Relaxed surfaces of Zr6P2N (C2/m)

Miller indices refer to the conventional cell with roughly a = 10.9 Å, b = 3.5 Å, c = 8.5 Å, beta = 91.1°. A slab's termination, or an adsorbate's site, needn't be the most stable one. Unless it was free, the lattice is the bulk crystal's, which may come from another functional.

A (310) slab with O added as an adsorbate (4 N, 1 O, 8 P and 24 Zr atoms), relaxed in r2SCAN with the first 18 atoms held:
37
Lattice="7.5623 0 0 -0.1246 8.4473 0 0 0 23.8351" pbc="T T F"
P 1.701 2.062 6.254
Zr 7.137 3.704 6.605
Zr 6.957 0.534 6.725
Zr 4.331 2.175 6.665
N 4.723 0.054 6.937
P 0.226 6.409 7.019
Zr 2.425 4.748 7.125
Zr 2.414 8.049 7.243
Zr 5.135 6.394 7.432
P 6.744 2.204 8.714
Zr 1.91 2.177 8.975
Zr 4.664 0.474 9.244
Zr 4.68 3.806 9.223
N 2.396 0.007 9.434
Zr 0.127 4.806 9.424
Zr 0.051 8.005 9.6
Zr 2.862 6.331 9.969
P 5.548 6.335 10.032
P 4.338 2.153 11.309
Zr 7.014 2.165 11.367
Zr 2.274 0.479 11.722
N 0.054 0.025 11.893
Zr 2.183 3.661 11.905
Zr 5.207 7.994 12.11
Zr 5.158 4.717 12.174
Zr 0.377 6.284 12.333
P 3.064 6.333 12.566
Zr 4.778 2.08 13.902
Zr 7.541 0.452 14.064
Zr 7.477 3.729 14.198
P 2.142 2.084 14.345
N 5.37 0.003 14.381
Zr 2.986 7.913 14.647
Zr 2.854 4.781 14.697
Zr 5.664 6.383 14.815
P 0.656 6.411 15.045
O 3.823 6.281 15.734

A (20-3) slab (5 N, 10 P and 30 Zr atoms), relaxed in r2SCAN:
45
Lattice="3.5023 0 0 1.7511 18.2218 0 0 0 26.3733" pbc="T T F"
P 3.502 10.032 7.692
Zr 1.751 14.895 7.91
Zr 3.502 5.428 8.029
N 3.502 13.499 7.989
Zr 1.751 18.195 7.983
Zr 1.751 2.911 8.381
Zr 1.751 8.252 8.402
Zr 1.751 11.939 8.357
P 3.502 16.536 9.105
P 1.751 5.132 10.019
Zr 3.502 13.769 10.315
Zr 3.502 10.067 10.366
Zr 1.751 0.656 10.503
N 1.751 8.554 10.544
Zr 3.502 7.024 10.859
Zr 3.502 3.349 10.993
Zr 1.751 16.374 10.997
P 1.751 11.933 11.242
P 3.502 0.469 12.564
Zr 1.751 5.231 12.846
Zr 1.751 8.833 12.776
Zr 1.751 14.121 13.084
N 3.502 3.762 13.187
Zr 3.502 11.624 13.289
Zr 1.751 2.292 13.527
Zr 3.502 16.912 13.597
P 3.502 7.054 13.809
P 3.502 13.812 15.131
Zr 3.502 4.174 15.38
Zr 3.502 9.371 15.376
Zr 3.502 0.499 15.515
N 3.502 17.191 15.83
Zr 1.751 6.867 15.87
Zr 1.751 15.678 16.007
Zr 1.751 11.976 16.058
P 1.751 2.392 16.354
P 1.751 9.209 17.268
Zr 1.751 4.612 17.992
Zr 3.502 13.806 18.016
Zr 3.502 17.493 17.971
Zr 3.502 2.096 18.344
Zr 3.502 7.55 18.39
N 1.751 12.246 18.385
Zr 3.502 10.851 18.464
P 1.751 15.713 18.681

A (311) slab (5 N, 10 P and 30 Zr atoms), relaxed in r2SCAN:
45
Lattice="7.5623 0 0 2.3083 8.8493 0 0 0 26.3813" pbc="T T F"
Zr 4.877 6.713 7.72
P 2.687 8.388 8.087
P 1.705 3.593 8.343
Zr 7.579 8.205 8.333
N 4.747 1.499 8.416
Zr 6.971 2.016 8.371
Zr 2.562 0.999 8.595
Zr 4.321 3.633 8.726
Zr 7.177 5.12 9.202
Zr 2.477 6.062 9.596
Zr 5.313 7.404 10.653
N 2.408 0.755 10.786
Zr 4.702 1.244 10.757
P 6.795 2.992 10.8
P 8.004 7.373 10.798
Zr 0.167 0.286 10.867
Zr 1.942 2.965 10.973
Zr 4.68 4.41 11.661
Zr 7.618 5.196 12.282
Zr 2.807 6.675 12.992
Zr 2.255 0.488 13.081
N 0 0 13.191
P 4.354 2.252 13.202
P 5.517 6.597 13.18
Zr 7.615 8.362 13.3
Zr 7.064 2.174 13.389
Zr 2.253 3.653 14.1
Zr 5.191 4.44 14.72
Zr 7.928 5.884 15.408
Zr 9.704 8.563 15.515
P 1.867 1.477 15.584
P 3.076 5.857 15.581
Zr 5.169 7.605 15.625
N 7.463 8.094 15.596
Zr 4.557 1.445 15.729
Zr 7.393 2.787 16.786
Zr 2.694 3.729 17.18
Zr 5.549 5.216 17.655
Zr 7.309 7.85 17.786
Zr 2.292 0.645 18.049
P 8.166 5.256 18.038
Zr 2.9 6.833 18.01
N 5.124 7.35 17.965
P 7.183 0.462 18.294
Zr 4.994 2.137 18.661

A (312) slab (5 N, 10 P and 30 Zr atoms), relaxed in r2SCAN:
45
Lattice="7.5623 0 0 -2.8211 9.8973 0 0 0 24.9544" pbc="T T F"
P 2.87 2.128 7.568
Zr 0.325 1.907 7.745
Zr 4.379 8.612 7.903
N -0.34 3.972 8.184
Zr 5.033 3.435 8.281
Zr 1.868 4.496 8.284
Zr -0.178 9.382 8.411
P 4.181 5.977 8.6
Zr -0.777 5.987 9.005
Zr 5.448 0.584 9.667
P 0.586 0.405 9.815
Zr 2.083 7.294 9.782
Zr 2.584 2.152 10.318
N 4.829 2.666 10.346
Zr -0.438 3.117 10.42
Zr 4.934 7.877 10.709
P 1.632 4.827 10.876
Zr 4.322 4.74 11.008
Zr 0.11 9.142 11.736
P 2.804 9.059 11.887
Zr -0.45 5.937 12.126
Zr 0.178 0.799 12.483
N 2.433 1.313 12.477
Zr 4.688 1.827 12.472
Zr 2.495 6.587 12.828
P -0.759 3.465 13.067
Zr 1.935 3.382 13.218
Zr 5.285 7.783 13.947
P 0.413 7.696 14.079
Zr 4.673 4.647 14.246
Zr 2.483 9.407 14.535
Zr 2.282 0.474 14.636
N -2.785 9.858 14.608
P 4.28 2.221 15.139
Zr -0.039 5.229 15.173
Zr -0.582 2.042 15.287
Zr 2.822 6.537 15.95
P 5.427 6.547 16.354
Zr 2.223 3.141 16.543
Zr 0.177 8.027 16.67
Zr 4.575 9.088 16.673
N 2.385 8.552 16.771
Zr 5.228 3.911 17.051
Zr 4.54 0.719 17.21
P 1.996 0.498 17.386

A (313) slab (6 N, 12 P and 36 Zr atoms), relaxed in r2SCAN:
54
Lattice="7.5623 0 0 -0.3881 11.4147 0 0 0 26.4283" pbc="T T F"
P 2.783 3.443 7.613
Zr 0.251 3.156 7.787
Zr 2.763 0.81 8.115
Zr 4.992 4.514 8.56
N 7.201 5.046 8.573
Zr 1.843 5.609 8.765
Zr 4.414 9.756 9.053
P 4.144 7.001 9.325
Zr 5.451 1.464 9.452
P 0.631 1.34 9.593
Zr 6.756 6.883 9.757
Zr -0.207 10.177 9.819
Zr 2.602 2.961 10.35
N 4.839 3.402 10.468
Zr 7.113 3.853 10.644
Zr 2.048 8.076 10.736
Zr 2.558 11.284 11.147
P 5.294 11.077 11.337
P 1.615 5.47 11.378
Zr 4.329 5.344 11.497
Zr 4.919 8.511 11.725
Zr 0.164 1.221 12.226
N 2.438 1.735 12.307
Zr 4.702 2.198 12.412
Zr 7.098 6.288 12.824
Zr 0.097 9.491 13.003
P 2.786 9.433 13.107
P 6.821 3.677 13.322
Zr 1.948 3.618 13.425
Zr 2.509 6.822 13.604
Zr 4.905 10.911 14.016
N 7.169 11.374 14.122
Zr 2.269 0.474 14.203
Zr 4.688 4.598 14.703
Zr 5.278 7.765 14.932
P 4.313 2.032 15.091
P 0.43 7.639 15.05
Zr 7.05 1.825 15.281
Zr -0.003 5.034 15.693
Zr 2.494 9.256 15.785
N 4.768 9.707 15.96
Zr 7.005 10.148 16.079
Zr 2.252 2.932 16.609
Zr 2.852 6.226 16.671
P 1.802 0.354 16.835
Zr 4.545 0.231 16.976
P 5.463 6.108 17.104
Zr 5.194 3.353 17.375
Zr 0.202 7.5 17.663
N 2.406 8.063 17.856
Zr 4.616 8.595 17.868
Zr 7.232 0.885 18.314
Zr 1.793 9.953 18.641
P 6.824 9.666 18.816

A (001) slab (2 N, 4 P and 12 Zr atoms), relaxed in r2SCAN:
18
Lattice="3.5023 0 0 -1.7511 5.4397 0 0 0 30.941" pbc="T T F"
Zr 0 3.874 7.676
Zr 0 0.655 9.086
P 1.751 2.706 9.228
Zr 0 3.971 10.847
N 1.751 5.432 11.196
Zr 1.751 1.441 11.658
P 0 2.639 13.366
Zr 1.751 4.72 13.353
Zr 1.751 1.452 15.016
Zr 0 3.815 15.925
Zr 0 0.547 17.588
P 1.751 2.628 17.575
Zr 0 3.825 19.283
N 1.751 5.274 19.745
Zr 1.751 1.295 20.094
P 0 2.56 21.713
Zr 1.751 4.612 21.855
Zr 1.751 1.392 23.265

A (10-2) slab (6 N, 12 P and 36 Zr atoms), relaxed in r2SCAN:
54
Lattice="3.5023 0 0 0 23.1793 0 0 0 26.9178" pbc="T T F"
Zr 0 5.193 7.711
P 0 9.739 7.715
Zr 1.751 7.866 8.202
N 0 13.162 8.36
Zr 1.751 14.564 8.429
Zr 1.751 11.578 8.565
Zr 1.751 17.82 8.85
Zr 1.751 0.078 9.527
P 1.751 4.671 9.574
Zr 0 20.738 9.65
P 0 16.066 9.793
Zr 0 2.752 10.182
N 1.751 7.985 10.377
Zr 0 9.514 10.366
Zr 0 6.464 10.576
Zr 0 13.196 10.703
P 1.751 11.273 11.428
Zr 0 18.263 11.426
P 0 22.779 11.484
Zr 1.751 15.714 11.657
Zr 1.751 4.396 12.269
Zr 1.751 20.911 12.296
N 0 2.877 12.37
Zr 1.751 1.361 12.558
Zr 1.751 8.012 12.647
Zr 0 10.723 13.424
P 0 6.099 13.455
Zr 1.751 13.223 13.494
P 1.751 17.848 13.463
Zr 0 15.935 14.27
Zr 0 22.586 14.36
N 1.751 21.069 14.547
Zr 0 3.036 14.622
Zr 0 19.55 14.648
Zr 0 8.233 15.261
P 1.751 1.167 15.434
Zr 1.751 5.683 15.491
P 0 12.674 15.49
Zr 1.751 10.751 16.214
Zr 1.751 17.483 16.341
N 0 15.962 16.541
Zr 1.751 14.432 16.551
Zr 1.751 21.194 16.736
P 1.751 7.881 17.125
Zr 1.751 3.209 17.268
P 0 19.276 17.344
Zr 0 0.689 17.391
Zr 0 6.126 18.068
Zr 0 12.368 18.353
Zr 0 9.383 18.489
N 1.751 10.784 18.558
Zr 0 16.08 18.715
P 1.751 14.208 19.203
Zr 1.751 18.753 19.207

A (20-1) slab (3 N, 6 P and 18 Zr atoms), relaxed in r2SCAN:
27
Lattice="3.5023 0 0 1.7511 9.9538 0 0 0 27.6843" pbc="T T F"
Zr 3.502 5.454 7.678
Zr 1.751 8.15 8.259
P 1.751 0.17 8.366
Zr 1.751 3.042 8.489
N 3.502 7.004 9.199
Zr 3.502 1.081 10.045
P 3.502 3.863 10.329
Zr 1.751 5.912 10.258
Zr 3.502 8.488 10.922
Zr 1.751 2.789 12.111
P 1.751 7.407 12.693
Zr 3.502 5.323 12.838
Zr 3.502 0.244 13.102
N 1.751 4.198 13.842
Zr 3.502 8.151 14.582
Zr 3.502 3.072 14.846
P 1.751 0.988 14.991
Zr 1.751 5.606 15.573
Zr 1.751 9.861 16.762
Zr 1.751 2.483 17.426
P 3.502 4.532 17.356
Zr 3.502 7.314 17.64
N 3.502 1.391 18.486
Zr 1.751 5.353 19.195
P 1.751 8.225 19.318
Zr 1.751 0.245 19.425
Zr 3.502 2.941 20.006

A (11-3) slab (10 N, 20 P and 60 Zr atoms), relaxed in r2SCAN:
90
Lattice="11.4293 0 0 2.3301 13.0503 0 0 0 25.7885" pbc="T T F"
N 11.423 0.163 7.967
Zr 3.94 3.711 8.072
Zr 9.681 3.743 8.095
Zr 5.546 6.532 8.337
Zr 11.225 6.547 8.343
P 1.45 4.448 8.584
P 7.194 4.419 8.594
P 11.321 10.89 8.643
P 5.889 11.012 8.648
Zr 9.53 0.589 8.651
Zr 3.801 0.679 8.715
Zr 0.894 1.865 8.685
Zr 6.563 1.913 8.697
Zr 7.339 8.798 8.932
Zr 12.986 8.859 8.936
Zr 3.178 11.812 9.14
Zr 8.78 11.822 9.304
N 10.374 2.52 9.723
N 4.649 2.554 9.748
Zr 2.874 6.199 10.027
Zr 8.575 6.169 10.05
Zr 4.516 9.035 10.162
Zr 10.161 9.031 10.204
P 2.107 0.521 10.771
P 7.854 0.512 10.786
Zr 2.722 3.177 10.848
Zr 8.429 3.158 10.843
Zr 5.493 4.424 10.756
Zr 11.202 4.409 10.767
P 6.18 7.039 10.768
P 11.895 7.031 10.766
Zr 11.891 11.511 11.139
Zr 6.19 11.552 11.191
Zr 5.347 1.324 11.458
Zr 11.02 1.312 11.486
N 3.565 5.09 11.844
N 9.285 5.07 11.867
Zr 1.871 8.817 12.111
Zr 7.566 8.819 12.132
Zr 3.378 11.656 12.408
Zr 9.109 11.652 12.435
Zr 4.425 6.97 12.843
P 5.039 9.606 12.797
P 10.771 9.6 12.82
Zr 1.647 5.746 12.929
Zr 7.353 5.737 12.945
Zr 10.131 6.961 12.859
P 1.007 3.107 12.968
P 6.739 3.1 12.991
Zr 2.669 1.055 13.353
Zr 8.4 1.05 13.381
Zr 4.212 3.887 13.656
Zr 9.907 3.89 13.677
N 2.493 7.637 13.922
N 8.213 7.617 13.945
Zr 6.43 11.383 14.331
Zr 12.188 11.394 14.302
Zr 5.588 1.155 14.597
Zr 11.316 1.195 14.65
Zr 3.349 9.549 14.945
Zr 9.056 9.53 14.94
P 5.598 5.668 15.02
P 11.312 5.676 15.022
Zr 6.285 8.283 15.032
Zr 12.006 8.298 15.021
P 3.924 12.195 15.002
P 9.671 12.186 15.018
Zr 1.617 3.676 15.584
Zr 7.261 3.672 15.626
Zr 3.203 6.537 15.739
Zr 8.903 6.508 15.762
N 7.129 10.153 16.04
N 12.834 10.187 16.065
Zr 2.998 0.885 16.484
Zr 8.6 0.895 16.648
Zr 10.222 3.848 16.853
Zr 4.439 3.909 16.856
P 5.889 1.694 17.141
P 0.457 1.817 17.146
Zr 5.215 10.793 17.091
Zr 10.884 10.842 17.103
Zr 7.977 12.028 17.074
Zr 2.248 12.118 17.137
P 4.583 8.287 17.194
P 10.328 8.259 17.205
Zr 11.982 6.16 17.445
Zr 6.232 6.175 17.452
Zr 2.097 8.964 17.694
Zr 7.837 8.996 17.717
N 11.784 12.544 17.822

A (31-2) slab (5 N, 10 P and 30 Zr atoms), relaxed in r2SCAN:
45
Lattice="7.5623 0 0 2.5718 9.7739 0 0 0 25.0751" pbc="T T F"
Zr 3.196 4.453 7.659
P 5.775 4.295 7.766
Zr 9.407 7.44 7.918
Zr 7.751 2.718 8.104
Zr 4.684 1.824 8.311
N 7.416 7.176 8.416
Zr 5.27 6.959 8.602
P 6.877 0.257 8.664
Zr 1.943 0.306 8.979
Zr 7.922 5.55 9.742
P 3.086 5.766 9.829
Zr 7.289 8.804 9.882
Zr 2.307 3.089 10.384
Zr 5.185 4.119 10.351
N 5.019 8.485 10.352
Zr 2.751 8.258 10.771
P 4.392 1.494 10.915
Zr 7.081 1.594 11.035
Zr 5.527 6.929 11.855
P 8.221 7.013 12.031
Zr 2.266 0.223 12.118
Zr 2.729 5.388 12.437
N 0 0 12.538
Zr 7.405 4.386 12.638
P 1.913 2.761 13.044
Zr 7.868 9.551 12.957
Zr 4.607 2.845 13.221
Zr 3.053 8.18 14.041
P 5.742 8.28 14.16
Zr 7.383 1.516 14.304
N 5.115 1.289 14.723
Zr 4.949 5.655 14.724
Zr 7.827 6.685 14.691
Zr 2.846 0.97 15.194
P 7.048 4.008 15.246
Zr 2.213 4.223 15.333
Zr 8.191 9.468 16.096
P 3.257 9.517 16.411
Zr 4.865 2.815 16.474
N 2.718 2.598 16.659
Zr 5.45 7.95 16.765
Zr 2.383 7.056 16.971
Zr 0.727 2.334 17.157
P 4.359 5.479 17.309
Zr 6.938 5.321 17.416

A (112) slab (8 N, 16 P and 48 Zr atoms), relaxed in r2SCAN:
72
Lattice="10.9743 0 0 -2.0636 11.2414 0 0 0 25.4349" pbc="T T F"
N -0.038 0.347 7.92
P 7.309 3.18 8.13
P 6.265 8.616 8.186
Zr 9.533 1.771 8.353
Zr 8.545 7.374 8.407
Zr 4.955 1.982 8.634
Zr 1.7 1.03 8.666
Zr 3.832 7.55 8.668
Zr 3.066 4.317 8.792
Zr 2.007 9.918 8.848
Zr 0.688 6.474 8.896
Zr 6.081 5.353 9.012
Zr 5.039 10.837 9.036
P 0.531 3.378 9.345
P -0.4 8.839 9.422
Zr 8.15 10.247 9.386
Zr 9.059 4.671 9.541
N 8.74 0.717 10.1
N 7.703 6.368 10.194
P 4.952 3.671 10.711
Zr 7.335 2.398 10.815
Zr 6.297 8.019 10.848
P 3.897 9.245 10.752
Zr 10.412 1.685 11.315
Zr 2.573 2.582 11.265
Zr 9.399 7.321 11.334
Zr 1.527 8.187 11.328
Zr -0.281 10.668 11.418
Zr 4.868 0.341 11.503
Zr 0.718 5.012 11.472
Zr 3.825 5.978 11.506
Zr 5.866 10.93 12.021
P 9.294 4.005 12.123
Zr 6.895 5.319 12.06
P 8.283 9.662 12.073
N 6.512 1.362 12.701
N 5.463 6.981 12.734
P 2.681 4.338 13.312
Zr 5.081 3.025 13.375
Zr 4.046 8.655 13.414
P 1.629 9.923 13.362
Zr 8.15 2.366 13.929
Zr 7.108 8.003 13.932
Zr 0.283 3.331 13.963
Zr -0.782 8.918 14.017
Zr 10.449 0.157 14.107
Zr 2.577 1.023 14.101
Zr 1.563 6.659 14.12
Zr 9.402 5.762 14.17
Zr 5.678 0.324 14.587
Zr 4.641 5.946 14.62
P 7.024 4.673 14.724
P 6.014 10.34 14.683
N 4.272 1.976 15.241
N 3.235 7.626 15.335
Zr 2.917 3.673 15.894
Zr 1.762 9.338 16.049
P -0.663 10.747 16.013
P 0.47 4.966 16.09
Zr 5.894 2.991 16.423
Zr 4.873 8.748 16.399
Zr 0.313 1.87 16.539
Zr 8.909 4.026 16.643
Zr 7.905 9.667 16.587
Zr 8.144 0.794 16.766
Zr 7.02 6.362 16.801
Zr -0.699 7.314 16.769
Zr 3.431 0.97 17.028
Zr 2.442 6.573 17.082
P 3.647 10.969 17.249
P 4.667 5.164 17.305
N 1.039 7.997 17.515
